Relaxed crystal structures

HfFe2Pd5 (P4/mmm), relaxed in r2SCAN:
{"group": "P4/mmm", "cell": {"a": 3.934, "c": 7.658}, "sites": [["Hf", "1a", 0, 0, 0], ["Pd", "1c", 0.5, 0.5, 0], ["Pd", "4i", 0, 0.5, 0.2649], ["Fe", "1b", 0, 0, 0.5], ["Fe", "1d", 0.5, 0.5, 0.5]]}
